Relaxed structures: amorphous Ge25Ga15Te33Se27

A learned potential made each cell by melting and quenching, and DFT then relaxed it at 0 K.

A cell of the glass, with its volume free (Ga14Ge24Se26Te32), relaxed in r2SCAN+rVV10:
96
Lattice="14.2215 0 0 0 14.2215 0 0 0 14.2215" pbc="T T T"
Ga 10.816 1.218 0.065
Se 3.452 0.71 0.449
Ga 14.153 3.204 0.623
Se 4.868 8.811 0.69
Te 6.535 12.605 0.678
Ge 4.652 6.427 1.039
Se 0.815 8.448 1.033
Te 14.195 0.591 1.064
Ge 7.087 1.113 1.21
Ge 9.157 11.737 1.307
Te 12.632 11.272 1.498
Ga 11.248 9.035 1.617
Se 8.824 9.198 1.678
Ge 2.182 6.124 1.853
Ga 2.81 9.404 2.04
Te 2.578 11.945 2.215
Te 11.508 0.711 2.537
Te 13.91 5.018 2.64
Ga 3.238 1.494 2.721
Ge 5.071 12.396 2.839
Te 6.47 5.827 2.85
Se 3.159 3.916 3.181
Te 10.563 4.854 3.441
Te 8.785 0.708 3.492
Se 12.213 8.298 3.825
Te 0.884 0.984 3.903
Te 2.673 7.702 4.048
Te 5.188 0.458 4.14
Te 5.887 10.421 4.31
Ge 1.071 3.588 4.553
Ge 5.52 3.777 4.669
Ga 9.558 2.885 4.818
Ge 5.404 7.493 4.79
Se 9.355 10.82 4.787
Ge 11.624 10.159 5.217
Se 13.174 11.937 5.163
Ge 10.991 6.566 5.533
Se 8.222 7.272 5.615
Se 2.596 12.526 5.879
Ge 10.024 13.41 5.899
Se 7.658 3.461 6.195
Te 11.38 1.703 6.398
Te 13.77 6.367 6.467
Te 4.647 5.535 6.614
Ga 8.683 9.357 6.654
Ge 4.896 11.628 6.663
Ga 0.617 11.526 6.903
Se 7.669 13.929 6.939
Ge 1.604 4.35 7.131
Te 3.517 1.956 7.156
Ge 7.306 5.613 7.515
Te 11.276 9.331 7.729
Te 1.152 9.139 7.817
Ga 2.709 13.837 7.927
Te 3.902 9.398 8.063
Te 10.275 5.131 8.2
Se 14.112 2.865 8.259
Se 7.269 10.08 8.419
Ge 10.119 2.517 8.532
Ga 12.927 4.988 8.451
Te 10.883 12.044 8.515
Ga 8.228 12.257 8.716
Ge 7.966 1.24 8.855
Te 0.335 13.333 9.02
Se 4.551 13.157 9.289
Ge 3.992 2.817 9.593
Te 6.552 3.272 9.786
Te 2.728 5.035 9.969
Ge 3.653 11.124 10.112
Se 11.372 2.033 10.461
Se 8.119 13.793 10.541
Ge 0.624 3.433 10.731
Se 13.363 5.593 10.771
Ge 1.18 11.431 10.751
Se 3.102 1.307 11.243
Te 9.321 5.663 11.237
Te 5.945 7.006 11.187
Ga 11.462 4.219 11.48
Te 13.176 9.966 11.51
Se 2.277 8.159 11.687
Se 5.213 10.895 11.83
Ga 4.433 8.73 12.431
Te 12.712 0.021 12.734
Te 9.534 11.454 12.802
Se 1.658 11.943 13.057
Ga 1.083 9.578 13.153
Ge 12.058 11.731 13.245
Ge 3.378 2.594 13.265
Ge 5.984 5.618 13.328
Se 5.646 3.264 13.383
Ge 9.096 8.386 13.434
Se 8.619 1.298 13.515
Se 1.729 4.288 13.612
Se 11.522 7.782 13.841
Te 11.724 3.749 14.025
Te 8.539 5.56 13.999

A cell of the glass, with its volume free (Ga16Ge25Se27Te33), relaxed in r2SCAN+rVV10:
101
Lattice="14.4159 0 0 0 14.4159 0 0 0 14.4159" pbc="T T T"
Ge 8.528 1.772 0.098
Te 12.157 12.902 0.205
Te 2.508 2.835 0.352
Te 9.104 6.539 0.57
Se 5.703 11.24 0.973
Se 13.75 9.623 1.133
Ge 0.735 1.041 1.176
Te 12.85 2.307 1.259
Te 11.79 6.394 1.298
Te 9.646 10.517 1.433
Te 2.352 11.97 1.373
Se 2.806 7.695 1.543
Ga 6.674 13.345 1.49
Te 4.95 0.969 1.695
Ga 5.211 7.438 1.666
Ga 11.678 8.994 2.095
Te 5.571 4.912 2.3
Te 9.272 2.626 2.475
Ge 8.145 5.05 2.551
Ga 0.415 10.782 2.874
Ge 2.676 4.848 3.087
Ge 10.042 12.5 3.223
Ge 3.331 13.764 3.159
Te 14.405 4.985 3.345
Te 1.192 0.846 3.812
Ge 3.089 8.239 3.836
Te 5.569 9.033 3.77
Se 7.552 12.874 3.755
Ge 8.66 8.257 4.009
Te 13.551 12.638 4.129
Se 11.328 8.548 4.452
Ge 12.328 1.75 4.552
Ge 2.681 2.904 4.732
Se 8.569 5.928 4.722
Se 1.199 9.37 4.662
Ge 7.835 0.772 4.812
Se 11.222 3.924 4.916
Ge 10.504 10.742 5.133
Se 3.112 6.278 5.288
Te 3.574 12.347 5.36
Se 4.65 1.926 5.581
Ga 0.752 5.657 5.685
Te 10.357 0.301 6.021
Ge 0.866 12.114 6.318
Te 8.318 9.782 6.399
Ge 13.702 2.077 6.733
Ga 10.279 2.832 6.798
Se 1.343 3.514 6.784
Se 13.509 6.915 6.815
Te 12.264 11.316 6.988
Ge 4.011 0.071 7.12
Te 6.806 13.928 7.128
Se 7.993 3.435 7.37
Te 0.75 0.123 7.723
Ge 0.101 9.03 7.781
Se 10.158 6.647 8.076
Se 6.075 6.463 8.494
Ga 7.047 1.587 8.688
Te 12.091 3.069 8.682
Ge 9.213 8.783 8.74
Se 5.477 10.118 8.685
Ga 8.261 5.378 8.883
Te 2.369 7.75 8.923
Se 2.398 11.926 9.103
Ge 12.716 5.881 9.182
Ge 11.312 10.191 9.151
Te 4.705 2.528 9.665
Se 13.122 8.813 9.925
Ga 3.413 9.946 9.921
Ge 6.317 12.68 9.903
Ge 6.84 8.605 10.007
Se 0.814 4.338 10.101
Ge 0.307 12.635 10.204
Ga 5.647 4.919 10.356
Se 7.935 0.469 10.638
Te 11.124 12.373 10.613
Ga 1.816 6.305 10.988
Te 8.013 4.933 11.41
Se 13.331 1.372 11.6
Te 7.701 10.975 11.648
Ga 5.94 1.246 11.746
Se 11.722 5.148 11.786
Te 1.37 0.277 11.927
Ga 13.727 3.805 11.882
Te 4.34 13.555 11.989
Se 4.055 5.793 12.054
Ge 5.406 7.878 12.086
Se 3.76 9.69 12.358
Te 0.487 10.897 12.418
Ge 12.281 11.125 12.582
Te 10.777 8.99 12.705
Se 10.094 2.224 12.801
Ga 5.546 11.414 13.05
Ga 12.434 7.015 13.127
Te 0.701 7.248 13.178
Ga 11.937 0.982 13.604
Te 6.22 2.79 13.831
Se 6.589 8.003 14.126
Ge 0.498 13.204 14.197
Te 0.199 4.523 14.277
Se 8.433 13.838 14.382

A cell of the glass, with its volume free (Ga14Ge25Se27Te33), relaxed in r2SCAN+rVV10:
99
Lattice="14.5003 0 0 0 14.5003 0 0 0 14.5003" pbc="T T T"
Se 11.996 0.1 0.298
Te 7.025 8.212 0.629
Se 3.652 10.374 0.69
Ge 2.428 8.374 0.844
Ga 13.152 7.999 0.942
Te 1.31 1.53 1.001
Te 6.9 4.207 1.034
Ga 11.129 5.56 1.295
Se 13.642 5.613 1.347
Ge 5.337 6.294 1.341
Ga 12.337 12.453 1.34
Ga 10.858 1.938 1.565
Se 6.805 11.889 1.737
Se 9.063 0.304 1.944
Te 4.897 0.712 1.992
Ge 9.461 8.688 2.026
Ge 5.551 9.872 2.14
Te 0.289 11.909 2.348
Ga 1.197 14.361 2.958
Se 12.94 9.047 3.083
Se 9.883 6.443 3.229
Ga 7.087 1.124 3.259
Se 3.69 3.867 3.32
Se 12.036 2.913 3.367
Ga 0.097 5.993 3.529
Ge 4.209 6.223 3.529
Te 2.045 7.858 3.508
Te 7.626 3.62 3.646
Te 11.019 11.994 3.692
Te 1.202 3.585 3.867
Ge 3.458 14.321 3.91
Ga 6.661 12.118 4.122
Ga 9.819 14.332 4.216
Ga 11.686 7.537 4.512
Ge 5.371 9.256 4.744
Ge 13.502 12.246 4.666
Se 7.695 10.046 4.766
Te 4.131 12.048 4.976
Te 14.12 0.256 5.172
Te 6.067 6.678 5.189
Se 7.572 14.125 5.198
Se 13.2 5.924 5.414
Te 10.735 1.957 5.462
Se 10.996 9.058 6.247
Te 3.392 1.136 6.287
Ga 1.939 3.391 6.372
Se 14.259 10.811 6.399
Ge 1.595 13.472 6.693
Se 3.08 5.45 6.908
Te 9.021 5.647 7.011
Ge 11.749 4.418 7.65
Ge 9.489 8.1 7.79
Se 7.541 9.536 7.801
Se 11.118 12.465 7.774
Te 6.884 2.613 7.896
Ge 9.321 1.284 7.954
Te 3.285 9.25 8.062
Te 0.027 3.493 8.276
Te 14.402 7.787 8.347
Ga 13.342 11.866 8.444
Ge 1.498 5.713 8.641
Se 0.468 13.608 9.032
Ga 8.377 4.443 9.275
Ge 12.39 6.277 9.346
Ge 4.854 7.325 9.279
Se 5.497 11.958 9.278
Se 8.31 14.137 9.433
Te 3.219 2.42 9.486
Ge 13.268 0.875 9.603
Te 10.563 3.003 9.792
Ge 10.123 12.737 9.878
Ge 5.618 1.671 9.989
Ge 7.069 10.193 10.039
Te 10.464 7.844 10.151
Ge 3.62 10.476 10.398
Se 13.145 10.462 10.467
Te 2.804 6.121 10.845
Ge 5.48 13.837 10.889
Ge 0.704 8.08 11.077
Se 5.498 8.861 11.331
Se 11.685 13.946 11.316
Te 7.147 5.334 11.38
Te 9.032 11.01 11.542
Te 13.495 6.03 11.699
Te 3.049 13.4 11.707
Ge 2.606 1.504 11.822
Te 14.472 2.038 11.872
Ge 6.253 2.955 11.986
Ge 12.878 12.004 12.243
Te 8.2 1.486 12.987
Te 6.604 13.793 13.22
Se 0.39 12.661 13.266
Te 4.127 2.876 13.53
Ga 14.218 0.374 13.929
Se 11.582 11.052 14.003
Se 0.468 8.916 14.141
Te 10.603 3.64 14.176
Te 10.822 7.702 14.248
Se 3.441 6.435 14.352

A cell of the glass, with its volume free (Ga16Ge25Se27Te33), relaxed in r2SCAN+rVV10:
101
Lattice="14.5148 0 0 0 14.5148 0 0 0 14.5148" pbc="T T T"
Se 6.811 5.728 0.312
Ge 2.84 9.348 0.494
Se 0.388 5.439 0.674
Te 10.886 7.595 0.897
Se 1.743 12.85 0.979
Ga 6.046 3.665 1.334
Ge 3.668 11.565 1.342
Se 6.491 9.329 1.385
Te 10.454 10.295 1.491
Ge 6.812 14.156 1.476
Ga 14.103 1.169 1.831
Ge 3.366 1.419 1.931
Se 12.471 3.011 1.952
Ge 5.818 7.189 1.973
Se 3.812 3.819 2.138
Se 13.127 13.491 2.112
Te 3.124 7.298 2.195
Ge 9.021 13.085 2.243
Ga 13.668 5.043 2.764
Ga 8.336 9.667 2.939
Te 5.229 0.264 3.438
Te 11.872 6.821 3.378
Ge 0.953 12.767 3.363
Te 7.565 3.769 3.496
Te 1.423 1.274 3.673
Te 0.121 9.716 3.729
Te 3.996 11.39 3.907
Ge 6.698 6.236 4.049
Te 9.7 0.472 4.1
Ge 2.605 9.214 4.105
Se 7.762 11.826 4.079
Ga 12.148 14.006 4.244
Ge 5.108 3.289 4.71
Se 0.51 5.021 4.742
Te 8.527 7.862 4.803
Te 10.972 4.456 5.331
Se 4.843 5.788 5.384
Te 11.784 11.607 5.432
Ga 9.389 12.809 5.673
Se 13.361 0.749 5.852
Ge 13.274 5.25 6.353
Se 6.835 1.991 6.46
Te 2.721 8.364 6.505
Ge 0.454 9.962 6.649
Se 1.352 12.385 6.55
Se 3.366 0.396 6.712
Ga 13.595 13.102 6.864
Ge 5.729 8.846 6.972
Te 12.919 7.7 7.231
Se 5.278 11.277 7.191
Te 10.485 2.469 7.38
Se 7.861 5.533 7.572
Ge 5.014 1.592 7.875
Se 8.608 13.408 7.86
Se 13.994 4.004 8.219
Te 8.558 9.276 8.179
Ge 8.056 3.211 8.346
Te 3.858 3.99 8.447
Ge 7.278 11.533 8.417
Ge 2.725 13.483 8.621
Ga 6.093 5.519 9.135
Ga 11.822 3.836 9.217
Se 13.074 13.024 9.192
Te 4.906 7.848 9.537
Se 10.77 5.965 9.744
Te 0.938 1.101 9.837
Ga 12.955 7.304 9.824
Ge 11.137 0.463 9.929
Se 1.368 10.25 9.954
Te 5 0.503 10.262
Ga 7.11 9.135 10.35
Ge 3.195 2.4 10.495
Ga 13.761 11.162 10.549
Se 6.52 11.466 10.683
Te 8.582 1.137 10.935
Te 0.604 6.308 11.079
Se 12.268 2.474 11.168
Se 7.007 4.498 11.179
Te 12.127 9.265 11.305
Ga 9.146 5.694 11.603
Ge 1.467 8.727 11.79
Te 9.826 11.712 12.057
Ge 11.493 13.643 12.079
Ga 0.939 0.132 12.29
Ga 10.204 2.472 12.511
Ge 5.775 6.323 12.534
Te 8.113 8.002 12.471
Te 3.347 3.678 12.744
Te 3.924 9.044 12.699
Se 3.223 13.982 12.657
Te 13.837 12.638 12.832
Ge 8.366 13.742 12.934
Se 9.865 4.552 13.578
Ge 13.494 6.945 13.666
Ga 3.8 1.364 13.99
Ge 13.318 3.682 14.118
Te 10.582 0.47 14.236
Se 0.514 1.742 14.164
Te 6.535 1.66 14.244
Te 0.279 9.373 14.165
Te 5.778 12.313 14.415

A cell of the glass, with its volume free (Ga14Ge25Se27Te33), relaxed in r2SCAN+rVV10:
99
Lattice="14.4197 0 0 0 14.4197 0 0 0 14.4197" pbc="T T T"
Te 4.378 3.107 0.126
Ge 4.964 12.467 0.118
Se 4.175 10.236 0.599
Se 10.47 4.406 0.658
Se 0.058 8.417 0.659
Te 11.512 0.357 0.809
Te 1.007 1.511 0.941
Se 11.273 10.679 0.949
Se 0.544 12.161 0.886
Ga 10.774 8.337 1.144
Se 8.365 7.998 1.26
Te 7.847 2.093 1.494
Ge 8.139 5.189 1.607
Ge 2.75 7.74 1.778
Ga 5.345 1.582 2.103
Ge 13.762 13.923 2.195
Ge 3.718 4.305 2.366
Te 5.234 6.437 2.409
Te 4.691 13.489 2.463
Te 1.433 5.429 2.587
Ga 11.584 5.083 2.702
Se 12.023 7.373 2.948
Se 13.033 3.145 3.184
Se 9.133 13.135 3.234
Ge 9.07 1.037 3.511
Ge 2.237 11.87 3.913
Se 4.37 2.72 3.991
Te 12.128 11.999 4.066
Te 7.301 9.91 4.179
Te 14.331 10.28 4.244
Ge 11.13 2.294 4.308
Te 3.054 9.046 4.251
Te 0.934 0.022 4.457
Te 9.843 4.554 4.794
Ga 4.539 6.987 4.903
Ga 8.041 12.162 5.174
Te 7.673 1.606 5.72
Ga 13.198 13.632 5.81
Te 6.006 13.784 5.877
Te 13.631 5.981 6.012
Te 6.81 6.208 6.144
Ga 7.921 8.629 6.317
Se 11.796 1.267 6.405
Se 3.094 5.81 6.389
Se 3.164 11.718 6.366
Te 10.548 8.46 6.754
Ge 1.023 10.379 6.849
Te 1.555 2.578 6.892
Ge 11.203 5.798 6.921
Se 9.611 12.181 6.989
Ge 2.085 13.848 6.995
Ge 9.527 0.757 7.677
Ge 0.123 4.458 7.898
Ge 4.901 5.581 7.892
Se 6.644 9.738 8.06
Te 14.252 12.72 8.056
Se 5.272 3.342 8.539
Te 8.904 3.402 8.491
Ge 6.136 0.357 8.736
Ga 8.337 11.332 8.807
Se 3.619 -0.001 8.955
Ga 3.065 2.446 9.018
Te 12.905 3.03 9.43
Ge 10.927 4.94 9.393
Se 1.34 5.706 9.504
Ga 10.556 8.508 9.489
Se 1.822 8.981 9.665
Se 12.725 7.475 9.774
Se 4.802 6.855 9.859
Ga 6.81 8.095 9.852
Se 8.839 6.872 10.021
Se 6.579 12.594 10.011
Te 9.964 10.722 10.688
Ga 0.371 4.124 11.022
Ge 14.282 8.758 11.034
Te 2.891 10.828 11.111
Ge 8.3 3.491 11.177
Te 10.24 14.297 11.189
Te 6.393 1.604 11.542
Te 2.3 2.518 11.502
Ge 7.671 13.793 11.834
Se 13.358 10.741 11.928
Se 13.846 0.074 12.158
Se 10.197 2.21 12.221
Te 6.8 9.394 12.166
Te 3.627 13.63 12.617
Ge 11.168 5.32 12.763
Ge 4.188 9.262 12.825
Te 3.196 6.826 13.048
Ge 0.643 7.47 13.006
Se 10.87 7.756 13.117
Ge 11.952 13.067 13.132
Te 13.902 5.099 13.319
Ge 8.338 7.376 13.344
Te 6.873 5.134 13.577
Ga 1.247 13.921 13.725
Ge 13.215 1.988 13.8
Te 7.579 12.659 14.146
Ga 13.401 10.418 14.321

A cell of the glass, with its volume free (Ga16Ge25Se27Te33), relaxed in r2SCAN+rVV10:
101
Lattice="14.4512 0 0 0 14.4512 0 0 0 14.4512" pbc="T T T"
Te 3.185 9.406 0.553
Te 0.859 2.393 0.71
Ge 13.136 7.567 1.344
Ge 13.339 0.789 1.39
Se 5.733 6.401 1.35
Ga 5.115 11.098 1.409
Te 8.26 3.274 1.455
Ge 10.692 8.101 1.537
Ge 0.898 11.102 1.496
Se 10.706 10.421 1.944
Te 8.514 13.563 1.899
Te 13.207 5.067 1.985
Ge 6.033 4.301 2.34
Se 6.814 9.697 2.423
Te 4.675 2.031 2.482
Te 11.387 2.078 2.511
Ga 2.193 2.955 2.894
Ge 8.623 11.142 2.873
Te 13.505 13.16 2.932
Te 0.009 9.014 2.995
Se 4.025 12.636 2.976
Se 9.678 6.728 3.193
Se 2.308 5.253 3.515
Ge 11.11 14.234 3.971
Te 11.947 6.055 4.22
Ge 3.198 10.647 4.24
Se 1.213 1.534 4.613
Se 6.469 5.084 4.56
Ge 13.342 2.851 4.741
Ge 6.262 13.568 4.713
Te 7.959 1.403 4.888
Ga 4.098 5.145 5.021
Ge 11.74 10.439 5.257
Te 9.206 11.559 5.408
Se 1.605 12.151 5.768
Se 12.456 0.854 6.003
Se 5.136 10.833 5.95
Se 4.785 0.104 6.335
Se 3.516 7.211 6.317
Se 7.385 7.829 6.277
Ga 1.632 2.743 6.662
Ge 7.156 3.309 6.7
Te 10.832 8.243 6.791
Se 3.908 3.519 6.901
Te 9.87 4.193 6.899
Ge 5.34 8.652 6.951
Ga 3.685 12.587 7.019
Te 14.11 4.425 7.146
Ge 10.519 1.625 7.228
Se 12.492 11.858 7.242
Ge 8.544 0.062 7.263
Ge 0.216 10.995 7.442
Te 0.32 8.427 7.549
Ge 8.595 9.501 7.659
Se 1.047 0.971 8.237
Ga 3.822 5.603 8.238
Ga 12.463 8.313 8.807
Se 7.666 1.704 8.936
Ga 13.919 2.654 9.079
Se 6.019 5.391 9.114
Se 4.995 9.233 9.197
Ge 1.11 11.747 9.636
Te 7.988 12.198 9.583
Te 3.541 12.729 9.629
Te 11.449 1.898 9.702
Ge 9.979 4.286 9.767
Te 1.98 6.109 9.902
Te 12.294 5.945 10.023
Te 8.718 8.051 10.185
Ge 6.203 7.45 10.251
Te 13.711 13.3 10.543
Ge 6.735 0.039 10.586
Ge 1.895 0.609 10.736
Se 11.859 9.718 10.735
Ge 10.561 12.188 10.811
Te 4.266 2.249 10.936
Te 1.661 9.703 11.185
Ge 2.45 4.14 11.499
Te 0.159 2.872 11.61
Ge 7.56 10.356 11.648
Ga 13.716 9.534 12.319
Se 7.056 4.517 12.392
Se 5.31 7.936 12.396
Te 8.676 0.745 12.461
Ga 11.62 6.347 12.528
Se 9.625 11.235 12.963
Te 11.127 3.867 13.088
Ga 2.886 11.19 13.13
Ga 14.022 13.124 13.133
Se 13.745 7.304 13.404
Ga 5.25 5.814 13.516
Te 5.66 12.16 13.492
Se 12.37 0.25 13.749
Ga 7 2.406 13.679
Te 9.444 7.565 13.688
Te 2.052 13.58 13.735
Te 2.751 5.125 13.849
Te 4.534 1.754 13.866
Ga 8.936 4.952 13.922
Ga 8.19 13.005 13.851
Se 13.395 10.989 14.178
